Relaxed structures from a DFT study of the Si-terminated fluorite CoSi2(111) / CsCl-type IrAl(110) junction

They can include metastable forms and reference structures, such as a clean host or a free molecule. Learned potentials proposed many of the starting structures, and made any amorphous part.

The stack (Al40Co32Ir40Si64), relaxed in r2SCAN under constraints:
176
Lattice="9.9366 0 0 -1.6129 10.0271 0 0 0 35" pbc="T T F"
Si 5.692 0.711 6.5
Si 9.217 1.964 6.5
Si 2.805 3.217 6.5
Si 6.33 4.471 6.5
Si -0.082 5.724 6.5
Si 3.442 6.978 6.5
Si 6.967 8.231 6.5
Si 0.555 9.484 6.5
Co 3.55 1.148 7.25
Co 7.075 2.402 7.25
Co 0.663 3.655 7.25
Co 4.187 4.909 7.25
Co 7.712 6.162 7.25
Co 1.3 7.415 7.25
Co 4.825 8.669 7.25
Co -1.587 9.922 7.25
Si 7.82 0.333 7.999
Si 1.408 1.586 7.999
Si 4.932 2.839 7.999
Si 8.457 4.093 7.999
Si 2.045 5.346 7.999
Si 5.57 6.6 7.999
Si -0.842 7.853 7.999
Si 2.682 9.106 7.999
Si 3.548 1.157 9.55
Si 7.073 2.41 9.55
Si 0.661 3.663 9.55
Si 4.186 4.917 9.55
Si 7.71 6.17 9.55
Si 1.298 7.423 9.55
Si 4.823 8.677 9.55
Si -1.589 9.93 9.55
Co 7.818 0.341 10.3
Co 1.406 1.594 10.3
Co 4.931 2.848 10.3
Co 8.455 4.101 10.3
Co 2.043 5.354 10.3
Co 5.568 6.608 10.3
Co -0.844 7.861 10.3
Co 2.68 9.115 10.3
Si 5.676 0.778 11.05
Si 9.2 2.032 11.05
Si 2.788 3.285 11.05
Si 6.313 4.539 11.05
Si -0.099 5.792 11.05
Si 3.425 7.045 11.05
Si 6.95 8.299 11.05
Si 0.538 9.552 11.05
Si 7.787 0.351 12.608
Si 1.387 1.616 12.581
Si 4.948 2.866 12.597
Si 8.453 4.137 12.593
Si 2.019 5.352 12.596
Si 5.56 6.63 12.588
Si -0.838 7.885 12.608
Si 2.689 9.138 12.591
Co 9.172 2.071 13.319
Co 3.409 7.066 13.331
Co 5.653 0.793 13.419
Co 2.786 3.252 13.381
Co 6.339 4.585 13.383
Co -0.112 5.811 13.389
Co 6.937 8.288 13.362
Co 0.564 9.591 13.352
Si 4.161 4.981 13.957
Si 8.319 10.011 13.999
Si 3.545 1.215 14.14
Si 7.044 2.499 14.12
Si 0.636 3.722 14.101
Si 1.283 7.498 14.098
Si 4.802 8.741 14.121
Si 7.717 6.263 14.189
Si 9.147 2.059 15.564
Si 2.775 3.213 15.641
Si 3.415 7.05 15.583
Si 6.923 8.271 15.627
Si 0.569 9.619 15.597
Si 5.644 0.79 15.713
Si 6.374 4.615 15.657
Si -0.078 5.798 15.653
Co 4.177 4.971 16.191
Co 8.262 10.003 16.214
Co 0.64 3.646 16.429
Co 1.29 7.475 16.43
Co 7.047 2.55 16.455
Co 4.829 8.702 16.461
Co 7.804 6.34 16.7
Co 3.475 1.118 16.875
Si 4.905 2.967 16.917
Si 2.085 5.305 16.931
Si -0.775 8.124 16.904
Si 7.81 0.461 16.994
Si 1.208 1.566 17.012
Si 8.48 4.194 17.002
Si 5.474 6.62 17.017
Si 2.712 9.013 17.043
Al 4.095 5.19 18.868
Ir 1.083 8.988 18.937
Ir 0.042 0.224 18.965
Al -0.406 2.721 19.03
Al 6.753 3.905 19.023
Al 1.335 6.533 19.025
Ir 3.749 7.77 19.038
Al 5.986 8.941 19.045
Al 5 0.273 19.136
Ir 7.273 1.45 19.111
Ir 1.759 4.081 19.058
Ir 8.941 5.192 19.137
Al 2.323 1.503 19.183
Ir 4.515 2.7 19.179
Ir 6.35 6.418 19.175
Al 8.562 7.671 19.189
Al 2.378 8.375 21.132
Al -0.308 9.62 21.143
Al 8.587 0.848 21.158
Ir 0.896 2.095 21.219
Al 5.889 2.106 21.229
Al 3.141 3.382 21.186
Al 0.478 4.616 21.171
Ir 5.43 4.596 21.241
Ir 2.772 5.885 21.174
Ir 0.088 7.128 21.209
Al 5.034 7.121 21.194
Ir 7.336 8.386 21.245
Ir 3.583 0.826 21.257
Ir 8.148 3.344 21.258
Al 7.73 5.842 21.257
Ir 4.681 9.641 21.255
Ir 9.897 0.231 23.329
Ir 4.509 2.727 23.34
Ir 1.83 3.99 23.32
Ir -0.841 5.247 23.34
Al 4.107 5.24 23.341
Al 1.442 6.495 23.338
Ir 6.393 6.494 23.338
Ir 3.712 7.744 23.321
Ir 1.029 8.991 23.323
Al 4.928 0.219 23.368
Al 2.233 1.473 23.361
Ir 7.212 1.48 23.352
Al 9.485 2.733 23.358
Al 6.795 3.985 23.352
Al 8.688 7.753 23.358
Al 6 9.003 23.369
Ir 3.581 0.854 25.465
Al 8.55 0.854 25.465
Ir 0.896 2.108 25.465
Al 5.864 2.108 25.465
Al 3.178 3.361 25.465
Ir 8.146 3.361 25.465
Al 0.492 4.615 25.465
Ir 5.461 4.615 25.465
Ir 2.775 5.868 25.465
Al 7.743 5.868 25.465
Ir 0.089 7.121 25.465
Al 5.057 7.121 25.465
Al 2.372 8.375 25.465
Ir 7.34 8.375 25.465
Al -0.314 9.628 25.465
Ir 4.654 9.628 25.465
Al 4.924 0.228 27.595
Ir 9.893 0.228 27.595
Al 2.239 1.481 27.595
Ir 7.207 1.481 27.595
Ir 4.521 2.735 27.595
Al 9.489 2.735 27.595
Ir 1.835 3.988 27.595
Al 6.804 3.988 27.595
Al 4.118 5.241 27.595
Ir 9.086 5.241 27.595
Al 1.432 6.495 27.595
Ir 6.4 6.495 27.595
Ir 3.715 7.748 27.595
Al 8.683 7.748 27.595
Ir 1.029 9.001 27.595
Al 5.997 9.001 27.595

The stack (Al40Co32Ir40Si64), relaxed in r2SCAN under constraints:
176
Lattice="9.9366 0 0 -1.6129 10.0271 0 0 0 35" pbc="T T F"
Si 5.692 0.711 6.5
Si 9.217 1.964 6.5
Si 2.805 3.217 6.5
Si 6.33 4.471 6.5
Si -0.082 5.724 6.5
Si 3.442 6.978 6.5
Si 6.967 8.231 6.5
Si 0.555 9.484 6.5
Co 3.55 1.148 7.25
Co 7.075 2.402 7.25
Co 0.663 3.655 7.25
Co 4.187 4.909 7.25
Co 7.712 6.162 7.25
Co 1.3 7.415 7.25
Co 4.825 8.669 7.25
Co -1.587 9.922 7.25
Si 7.82 0.333 7.999
Si 1.408 1.586 7.999
Si 4.932 2.839 7.999
Si 8.457 4.093 7.999
Si 2.045 5.346 7.999
Si 5.57 6.6 7.999
Si -0.842 7.853 7.999
Si 2.682 9.106 7.999
Si 3.548 1.157 9.55
Si 7.073 2.41 9.55
Si 0.661 3.663 9.55
Si 4.186 4.917 9.55
Si 7.71 6.17 9.55
Si 1.298 7.423 9.55
Si 4.823 8.677 9.55
Si -1.589 9.93 9.55
Co 7.818 0.341 10.3
Co 1.406 1.594 10.3
Co 4.931 2.848 10.3
Co 8.455 4.101 10.3
Co 2.043 5.354 10.3
Co 5.568 6.608 10.3
Co -0.844 7.861 10.3
Co 2.68 9.115 10.3
Si 5.676 0.778 11.05
Si 9.2 2.032 11.05
Si 2.788 3.285 11.05
Si 6.313 4.539 11.05
Si -0.099 5.792 11.05
Si 3.425 7.045 11.05
Si 6.95 8.299 11.05
Si 0.538 9.552 11.05
Si 7.793 0.362 12.608
Si 1.402 1.62 12.596
Si 4.909 2.846 12.607
Si 8.447 4.12 12.598
Si 2.059 5.383 12.604
Si 5.564 6.634 12.597
Si -0.857 7.892 12.597
Si 2.682 9.121 12.598
Co 9.202 2.038 13.348
Co 6.282 4.562 13.329
Co -0.092 5.814 13.336
Co 0.533 9.588 13.345
Co 5.656 0.772 13.401
Co 2.77 3.304 13.364
Co 3.456 7.07 13.396
Co 6.926 8.326 13.355
Si 7.047 2.499 14.054
Si 0.638 3.74 14.111
Si 4.153 4.981 14.131
Si 7.686 6.238 14.055
Si 1.293 7.498 14.055
Si 8.311 9.989 14.134
Si 3.523 1.251 14.151
Si 4.824 8.758 14.195
Si 0.509 9.598 15.549
Si 9.181 2.053 15.58
Si 2.754 3.307 15.634
Si 6.261 4.56 15.589
Si -0.072 5.808 15.573
Si 6.951 8.3 15.613
Si 5.677 0.799 15.67
Si 3.472 7.072 15.672
Co 7.061 2.541 16.315
Co 7.671 6.226 16.319
Co 1.323 7.563 16.339
Co 3.473 1.268 16.519
Co 0.6 3.733 16.472
Co 4.128 4.953 16.485
Co 8.317 9.886 16.499
Co 4.937 8.782 16.657
Si 1.195 1.643 17.001
Si 4.995 2.877 17.006
Si 8.395 4.261 16.953
Si 1.981 5.451 16.988
Si 5.56 6.614 16.999
Si -0.801 7.69 17.041
Si 2.742 9.186 16.999
Si 7.844 0.634 17.122
Ir 0.517 9.542 17.996
Ir 9.607 0.9 19.049
Al 3.744 5.893 19.017
Ir 8.619 5.943 19.037
Al 4.456 0.872 19.102
Ir 6.904 2.14 19.055
Ir 4.19 3.389 19.14
Ir 1.457 4.66 19.149
Al 0.998 7.196 19.07
Al 9.207 3.381 19.156
Al 6.422 4.661 19.156
Ir 5.947 7.175 19.229
Ir 3.274 8.415 19.174
Al 5.529 9.619 19.214
Al 1.96 2.105 19.281
Al 8.281 8.466 19.26
Al 0.967 0.242 21.183
Al 8.188 1.51 21.202
Al 5.509 2.788 21.228
Al 0.082 5.287 21.205
Al 1.896 9.08 21.153
Ir 5.877 0.304 21.295
Ir 3.237 1.551 21.339
Ir 0.523 2.754 21.302
Ir 7.773 4.022 21.279
Al 2.793 4.057 21.266
Ir 5.064 5.286 21.305
Al 7.368 6.523 21.251
Ir 2.368 6.551 21.269
Ir -0.317 7.772 21.324
Al 4.637 7.801 21.295
Ir 6.941 9.044 21.323
Al 4.545 0.908 23.435
Ir 9.513 0.894 23.392
Al 1.858 2.15 23.43
Ir 6.828 2.155 23.393
Ir 4.145 3.425 23.422
Al 9.103 3.392 23.419
Ir 1.44 4.656 23.39
Al 6.416 4.656 23.415
Al 3.716 5.921 23.411
Ir 8.687 5.882 23.414
Al 1.041 7.157 23.412
Ir 6.006 7.161 23.407
Ir 3.312 8.427 23.388
Al 8.295 8.409 23.426
Ir 0.645 9.669 23.391
Al 5.606 9.677 23.42
Al 0.91 0.269 25.53
Ir 5.878 0.269 25.53
Ir 3.193 1.523 25.53
Al 8.161 1.523 25.53
Ir 0.507 2.776 25.53
Al 5.475 2.776 25.53
Al 2.789 4.03 25.53
Ir 7.758 4.03 25.53
Al 0.104 5.283 25.53
Ir 5.072 5.283 25.53
Ir 2.386 6.536 25.53
Al 7.354 6.536 25.53
Ir -0.3 7.79 25.53
Al 4.669 7.79 25.53
Al 1.983 9.043 25.53
Ir 6.951 9.043 25.53
Al 4.535 0.896 27.661
Ir 9.504 0.896 27.661
Al 1.85 2.149 27.661
Ir 6.818 2.149 27.661
Ir 4.132 3.403 27.661
Al 9.101 3.403 27.661
Ir 1.447 4.656 27.661
Al 6.415 4.656 27.661
Al 3.729 5.91 27.661
Ir 8.697 5.91 27.661
Al 1.043 7.163 27.661
Ir 6.012 7.163 27.661
Ir 3.326 8.416 27.661
Al 8.294 8.416 27.661
Ir 0.64 9.67 27.661
Al 5.608 9.67 27.661

The stack (Al39Co32Ir39Si64), relaxed in r2SCAN under constraints:
174
Lattice="9.9366 0 0 -1.6129 10.0271 0 0 0 35" pbc="T T F"
Si 5.692 0.711 6.5
Si 9.217 1.964 6.5
Si 2.805 3.217 6.5
Si 6.33 4.471 6.5
Si -0.082 5.724 6.5
Si 3.442 6.978 6.5
Si 6.967 8.231 6.5
Si 0.555 9.484 6.5
Co 3.55 1.148 7.25
Co 7.075 2.402 7.25
Co 0.663 3.655 7.25
Co 4.187 4.909 7.25
Co 7.712 6.162 7.25
Co 1.3 7.415 7.25
Co 4.825 8.669 7.25
Co -1.587 9.922 7.25
Si 7.82 0.333 7.999
Si 1.408 1.586 7.999
Si 4.932 2.839 7.999
Si 8.457 4.093 7.999
Si 2.045 5.346 7.999
Si 5.57 6.6 7.999
Si -0.842 7.853 7.999
Si 2.682 9.106 7.999
Si 3.548 1.157 9.55
Si 7.073 2.41 9.55
Si 0.661 3.663 9.55
Si 4.186 4.917 9.55
Si 7.71 6.17 9.55
Si 1.298 7.423 9.55
Si 4.823 8.677 9.55
Si -1.589 9.93 9.55
Co 7.818 0.341 10.3
Co 1.406 1.594 10.3
Co 4.931 2.848 10.3
Co 8.455 4.101 10.3
Co 2.043 5.354 10.3
Co 5.568 6.608 10.3
Co -0.844 7.861 10.3
Co 2.68 9.115 10.3
Si 5.676 0.778 11.05
Si 9.2 2.032 11.05
Si 2.788 3.285 11.05
Si 6.313 4.539 11.05
Si -0.099 5.792 11.05
Si 3.425 7.045 11.05
Si 6.95 8.299 11.05
Si 0.538 9.552 11.05
Si 7.809 0.365 12.593
Si 1.404 1.634 12.603
Si 4.93 2.872 12.61
Si 8.43 4.08 12.609
Si 2.048 5.362 12.594
Si 5.53 6.603 12.609
Si -0.854 7.88 12.581
Si 2.693 9.149 12.6
Co -0.101 5.771 13.302
Co 6.903 8.318 13.304
Co 0.551 9.585 13.323
Co 5.702 0.812 13.388
Co 9.189 2.012 13.38
Co 2.789 3.329 13.415
Co 6.295 4.55 13.418
Co 3.393 7.059 13.363
Si 7.701 6.268 14.032
Si 3.549 1.245 14.078
Si 0.629 3.69 14.121
Si 1.252 7.49 14.06
Si 4.765 8.746 14.116
Si -1.599 9.951 14.064
Si 7.079 2.499 14.189
Si 4.156 5.024 14.182
Si -0.07 5.714 15.509
Si 6.816 8.343 15.544
Si 0.587 9.604 15.547
Si 9.247 1.874 15.628
Si 3.288 7.108 15.632
Si 5.73 0.84 15.668
Si 2.772 3.36 15.707
Si 6.371 4.656 15.668
Co 7.881 6.494 16.3
Co 3.617 1.331 16.381
Co 1.048 7.486 16.4
Co -1.539 9.674 16.376
Co 0.572 3.548 16.485
Co 4.704 8.734 16.464
Co 7.205 2.568 16.621
Co 4.138 5.172 16.599
Si 2.546 9.175 16.934
Si 7.838 0.326 16.984
Si 1.407 1.403 17.012
Si 4.915 3.059 16.997
Si 1.825 5.325 16.995
Si 5.772 6.705 17.029
Si 8.487 4.49 17.086
Si -0.63 7.716 18.032
Ir 0.219 4.94 18.942
Ir 7.522 6.172 18.949
Al 4.241 9.753 18.928
Al 3.191 1.052 18.968
Al 4.99 4.739 19.024
Ir 4.671 7.265 19.02
Ir -0.751 9.937 19.029
Ir 5.439 2.228 19.088
Al 0.413 2.484 19.055
Al 7.652 3.525 19.137
Ir 1.839 8.502 19.052
Al 6.968 8.63 19.074
Ir 8.107 1.077 19.16
Al 2.437 6.071 19.223
Al 4.025 2.954 21.014
Al 1.475 4.182 21.039
Al 8.727 5.468 21.105
Al 6.032 6.709 21.105
Al 0.575 9.191 21.125
Ir 4.488 0.411 21.165
Al 9.497 0.436 21.166
Ir 1.817 1.702 21.156
Al 6.776 1.683 21.207
Ir 9.066 2.961 21.221
Ir 6.4 4.224 21.176
Ir 3.76 5.45 21.206
Ir 1.02 6.679 21.229
Al 3.274 7.955 21.153
Ir 8.277 7.962 21.205
Ir 5.555 9.191 21.185
Ir 8.127 1.045 23.3
Al 3.155 1.058 23.281
Al 0.494 2.309 23.3
Ir 5.436 2.316 23.27
Ir 2.772 3.564 23.268
Al 7.733 3.567 23.311
Ir 0.08 4.805 23.295
Al 5.051 4.823 23.32
Al 2.355 6.07 23.295
Ir 7.331 6.065 23.281
Al -0.326 7.314 23.309
Ir 4.649 7.334 23.301
Ir 1.95 8.583 23.294
Al 6.929 8.567 23.289
Ir -0.734 9.825 23.304
Al 4.225 9.831 23.303
Ir 4.508 0.427 25.414
Al 9.476 0.427 25.414
Ir 1.822 1.68 25.414
Al 6.79 1.68 25.414
Al 4.104 2.934 25.414
Ir 9.073 2.934 25.414
Al 1.419 4.187 25.414
Ir 6.387 4.187 25.414
Ir 3.701 5.441 25.414
Al 8.67 5.441 25.414
Ir 1.015 6.694 25.414
Al 5.984 6.694 25.414
Al 3.298 7.947 25.414
Ir 8.266 7.947 25.414
Al 0.612 9.201 25.414
Ir 5.581 9.201 25.414
Al 3.165 1.054 27.545
Ir 8.133 1.054 27.545
Al 0.479 2.307 27.545
Ir 5.447 2.307 27.545
Ir 2.762 3.56 27.545
Al 7.73 3.56 27.545
Ir 0.076 4.814 27.545
Al 5.044 4.814 27.545
Al 2.358 6.067 27.545
Ir 7.327 6.067 27.545
Al -0.327 7.321 27.545
Ir 4.641 7.321 27.545
Ir 1.955 8.574 27.545
Al 6.923 8.574 27.545
Ir -0.731 9.827 27.545
Al 4.238 9.827 27.545

The stack (Al39Co32Ir39Si64), relaxed in r2SCAN under constraints:
174
Lattice="9.9366 0 0 -1.6129 10.0271 0 0 0 35" pbc="T T F"
Si 5.692 0.711 6.5
Si 9.217 1.964 6.5
Si 2.805 3.217 6.5
Si 6.33 4.471 6.5
Si -0.082 5.724 6.5
Si 3.442 6.978 6.5
Si 6.967 8.231 6.5
Si 0.555 9.484 6.5
Co 3.55 1.148 7.25
Co 7.075 2.402 7.25
Co 0.663 3.655 7.25
Co 4.187 4.909 7.25
Co 7.712 6.162 7.25
Co 1.3 7.415 7.25
Co 4.825 8.669 7.25
Co -1.587 9.922 7.25
Si 7.82 0.333 7.999
Si 1.408 1.586 7.999
Si 4.932 2.839 7.999
Si 8.457 4.093 7.999
Si 2.045 5.346 7.999
Si 5.57 6.6 7.999
Si -0.842 7.853 7.999
Si 2.682 9.106 7.999
Si 3.548 1.157 9.55
Si 7.073 2.41 9.55
Si 0.661 3.663 9.55
Si 4.186 4.917 9.55
Si 7.71 6.17 9.55
Si 1.298 7.423 9.55
Si 4.823 8.677 9.55
Si -1.589 9.93 9.55
Co 7.818 0.341 10.3
Co 1.406 1.594 10.3
Co 4.931 2.848 10.3
Co 8.455 4.101 10.3
Co 2.043 5.354 10.3
Co 5.568 6.608 10.3
Co -0.844 7.861 10.3
Co 2.68 9.115 10.3
Si 5.676 0.778 11.05
Si 9.2 2.032 11.05
Si 2.788 3.285 11.05
Si 6.313 4.539 11.05
Si -0.099 5.792 11.05
Si 3.425 7.045 11.05
Si 6.95 8.299 11.05
Si 0.538 9.552 11.05
Si 7.822 0.363 12.588
Si 1.388 1.63 12.599
Si 4.927 2.847 12.598
Si 8.47 4.148 12.6
Si 2.04 5.375 12.597
Si 5.573 6.574 12.586
Si -0.883 7.889 12.595
Si 2.677 9.142 12.591
Co 3.435 7.067 13.339
Co 0.517 9.567 13.316
Co 5.699 0.785 13.379
Co 9.183 2.08 13.373
Co 2.785 3.3 13.358
Co 6.324 4.507 13.392
Co -0.09 5.858 13.382
Co 6.9 8.292 13.376
Si 8.317 10.02 14.038
Si 3.524 1.212 14.079
Si 0.639 3.777 14.113
Si 4.175 4.972 14.073
Si 7.701 6.204 14.09
Si 1.296 7.542 14.12
Si 4.777 8.752 14.107
Si 7.07 2.46 14.174
Si 3.436 7.054 15.542
Si 5.67 0.802 15.622
Si 9.175 2.094 15.647
Si 2.801 3.279 15.592
Si 6.996 8.261 15.569
Si 0.441 9.587 15.551
Si 6.354 4.462 15.667
Si -0.074 5.951 15.653
Co 8.255 10.008 16.323
Co 3.509 1.038 16.378
Co 0.662 3.92 16.429
Co 4.228 4.927 16.415
Co 7.685 6.212 16.468
Co 1.477 7.745 16.518
Co 7.087 2.361 16.715
Co 4.218 8.807 16.819
Si 1.348 1.773 16.905
Si 2.116 5.553 16.927
Si 5.477 6.767 16.867
Si 7.768 0.125 17.022
Si 4.815 2.779 16.991
Si 8.451 4.157 17.065
Si -0.892 8.011 17.051
Si 2.335 9.392 18.133
Al 8.805 1.892 18.939
Al 3.451 4.258 18.881
Ir 5.621 5.645 18.922
Ir 2.894 6.919 18.889
Ir 6.545 0.576 18.97
Ir 3.925 1.681 18.988
Ir 1.171 2.977 19.005
Al 6.305 3.167 18.985
Al 0.639 5.451 19.009
Al 7.968 6.706 18.96
Ir 0.398 8.074 19.03
Al 5.28 8.156 19.011
Ir 7.65 9.331 18.955
Al 1.582 0.493 19.077
Al -0.254 3.703 20.982
Al 7.097 4.932 20.988
Al 4.345 6.214 21.006
Ir 0.211 1.205 21.135
Al 5.186 1.169 21.093
Al 2.528 2.42 21.052
Ir 7.46 2.44 21.102
Ir 4.785 3.692 21.059
Ir 2.099 4.942 21.065
Ir -0.601 6.184 21.093
Ir 6.675 7.446 21.078
Al 1.726 7.454 21.092
Al -0.98 8.709 21.089
Ir 3.986 8.715 21.111
Al 6.271 9.961 21.051
Ir 1.307 9.943 21.163
Al 1.571 0.562 23.216
Ir 6.535 0.558 23.22
Ir 3.855 1.828 23.209
Al 8.815 1.817 23.23
Ir 1.166 3.081 23.192
Al 6.128 3.07 23.214
Al 3.448 4.322 23.204
Ir 8.411 4.32 23.193
Al 0.757 5.573 23.212
Ir 5.726 5.572 23.171
Ir 3.043 6.816 23.196
Al 8.007 6.824 23.221
Ir 0.356 8.074 23.224
Al 5.317 8.078 23.197
Al 2.644 9.331 23.239
Ir 7.601 9.33 23.199
Ir 0.224 1.188 25.328
Al 5.192 1.188 25.328
Al 2.506 2.442 25.328
Ir 7.475 2.442 25.328
Al -0.179 3.695 25.328
Ir 4.789 3.695 25.328
Ir 2.103 4.949 25.328
Al 7.071 4.949 25.328
Ir -0.583 6.202 25.328
Al 4.386 6.202 25.328
Al 1.7 7.455 25.328
Ir 6.668 7.455 25.328
Al -0.986 8.709 25.328
Ir 3.982 8.709 25.328
Ir 1.297 9.962 25.328
Al 6.265 9.962 25.328
Al 1.567 0.562 27.459
Ir 6.535 0.562 27.459
Ir 3.849 1.815 27.459
Al 8.818 1.815 27.459
Ir 1.163 3.069 27.459
Al 6.132 3.069 27.459
Al 3.446 4.322 27.459
Ir 8.414 4.322 27.459
Al 0.76 5.575 27.459
Ir 5.729 5.575 27.459
Ir 3.043 6.829 27.459
Al 8.011 6.829 27.459
Ir 0.357 8.082 27.459
Al 5.325 8.082 27.459
Al 2.64 9.335 27.459
Ir 7.608 9.335 27.459

The stack (Al40Co32Ir40Si64), relaxed in r2SCAN under constraints:
176
Lattice="9.9366 0 0 -1.6129 10.0271 0 0 0 35" pbc="T T F"
Si 5.692 0.711 6.5
Si 9.217 1.964 6.5
Si 2.805 3.217 6.5
Si 6.33 4.471 6.5
Si -0.082 5.724 6.5
Si 3.442 6.978 6.5
Si 6.967 8.231 6.5
Si 0.555 9.484 6.5
Co 3.55 1.148 7.25
Co 7.075 2.402 7.25
Co 0.663 3.655 7.25
Co 4.187 4.909 7.25
Co 7.712 6.162 7.25
Co 1.3 7.415 7.25
Co 4.825 8.669 7.25
Co -1.587 9.922 7.25
Si 7.82 0.333 7.999
Si 1.408 1.586 7.999
Si 4.932 2.839 7.999
Si 8.457 4.093 7.999
Si 2.045 5.346 7.999
Si 5.57 6.6 7.999
Si -0.842 7.853 7.999
Si 2.682 9.106 7.999
Si 3.548 1.157 9.55
Si 7.073 2.41 9.55
Si 0.661 3.663 9.55
Si 4.186 4.917 9.55
Si 7.71 6.17 9.55
Si 1.298 7.423 9.55
Si 4.823 8.677 9.55
Si -1.589 9.93 9.55
Co 7.818 0.341 10.3
Co 1.406 1.594 10.3
Co 4.931 2.848 10.3
Co 8.455 4.101 10.3
Co 2.043 5.354 10.3
Co 5.568 6.608 10.3
Co -0.844 7.861 10.3
Co 2.68 9.115 10.3
Si 5.676 0.778 11.05
Si 9.2 2.032 11.05
Si 2.788 3.285 11.05
Si 6.313 4.539 11.05
Si -0.099 5.792 11.05
Si 3.425 7.045 11.05
Si 6.95 8.299 11.05
Si 0.538 9.552 11.05
Si -0.854 7.886 12.495
Si 7.792 0.35 12.604
Si 1.403 1.589 12.593
Si 4.917 2.86 12.609
Si 8.448 4.11 12.574
Si 2.056 5.368 12.597
Si 5.573 6.631 12.567
Si 2.679 9.131 12.599
Co 9.19 2.053 13.341
Co 5.653 0.779 13.42
Co 2.761 3.28 13.371
Co 6.292 4.563 13.373
Co -0.119 5.85 13.365
Co 3.492 7.052 13.379
Co 6.978 8.297 13.399
Co 0.492 9.527 13.4
Si 7.656 6.182 13.972
Si 1.39 7.461 14.008
Si 9.894 0.032 14.111
Si 7.044 2.495 14.092
Si 0.644 3.718 14.1
Si 4.147 4.958 14.12
Si 3.519 1.237 14.163
Si 4.818 8.761 14.166
Co -0.91 7.832 14.889
Si 9.185 2.035 15.574
Si 6.302 4.622 15.625
Si 0.006 5.705 15.558
Si 6.845 8.275 15.638
Si 0.578 9.647 15.607
Si 5.685 0.828 15.703
Si 2.755 3.297 15.657
Si 3.456 7.065 15.67
Co 1.257 7.506 16.256
Co 7.135 2.627 16.392
Co 0.577 3.683 16.491
Co 4.16 4.957 16.479
Co 8.317 9.765 16.455
Co 3.48 1.278 16.589
Co 4.887 8.793 16.608
Si 1.152 1.57 17.02
Si 5.03 2.878 17.029
Si 8.364 4.601 16.954
Si 2.006 5.417 16.997
Si 5.595 6.62 16.991
Si 2.71 9.119 17.028
Si 7.841 0.635 17.134
Si -0.823 7.494 17.177
Ir 0.499 9.45 18.006
Ir 9.593 0.854 19.042
Al 3.753 5.862 19.038
Ir 8.647 5.902 19.04
Al 4.473 0.825 19.112
Ir 6.882 2.067 19.087
Al 9.171 3.33 19.061
Al 1.034 7.161 19.106
Ir 4.18 3.345 19.151
Ir 1.443 4.62 19.151
Al 6.429 4.594 19.169
Ir 5.994 7.106 19.232
Ir 3.289 8.376 19.208
Al 5.534 9.557 19.219
Al 1.958 2.063 19.279
Al 8.276 8.435 19.284
Al 0.969 0.199 21.191
Al 8.185 1.466 21.212
Al 5.506 2.737 21.245
Al 0.083 5.237 21.22
Al 1.903 9.034 21.177
Ir 5.879 0.251 21.315
Ir 3.23 1.504 21.342
Ir 0.512 2.71 21.288
Al 2.784 4.007 21.274
Ir 7.778 3.982 21.278
Ir 5.058 5.231 21.315
Ir 2.371 6.499 21.287
Al 7.368 6.472 21.278
Ir -0.316 7.724 21.334
Al 4.646 7.746 21.303
Ir 6.94 8.995 21.334
Ir 9.511 0.846 23.396
Al 4.543 0.857 23.444
Al 1.852 2.102 23.431
Ir 6.828 2.107 23.403
Al 9.101 3.342 23.424
Ir 4.141 3.372 23.433
Ir 1.436 4.604 23.399
Al 6.415 4.603 23.421
Ir 8.686 5.832 23.428
Al 3.716 5.867 23.424
Al 1.04 7.108 23.425
Ir 6.005 7.111 23.419
Ir 3.312 8.374 23.401
Al 8.295 8.36 23.438
Ir 0.642 9.62 23.403
Al 5.603 9.628 23.434
Al 0.908 0.218 25.54
Ir 5.876 0.218 25.54
Ir 3.191 1.472 25.54
Al 8.159 1.472 25.54
Ir 0.505 2.725 25.54
Al 5.473 2.725 25.54
Al 2.787 3.978 25.54
Ir 7.756 3.978 25.54
Al 0.102 5.232 25.54
Ir 5.07 5.232 25.54
Ir 2.384 6.485 25.54
Al 7.352 6.485 25.54
Ir -0.302 7.739 25.54
Al 4.667 7.739 25.54
Al 1.981 8.992 25.54
Ir 6.949 8.992 25.54
Al 4.534 0.845 27.671
Ir 9.502 0.845 27.671
Al 1.848 2.098 27.671
Ir 6.816 2.098 27.671
Ir 4.13 3.352 27.671
Al 9.099 3.352 27.671
Ir 1.445 4.605 27.671
Al 6.413 4.605 27.671
Al 3.727 5.859 27.671
Ir 8.695 5.859 27.671
Al 1.041 7.112 27.671
Ir 6.01 7.112 27.671
Ir 3.324 8.365 27.671
Al 8.292 8.365 27.671
Ir 0.638 9.619 27.671
Al 5.606 9.619 27.671
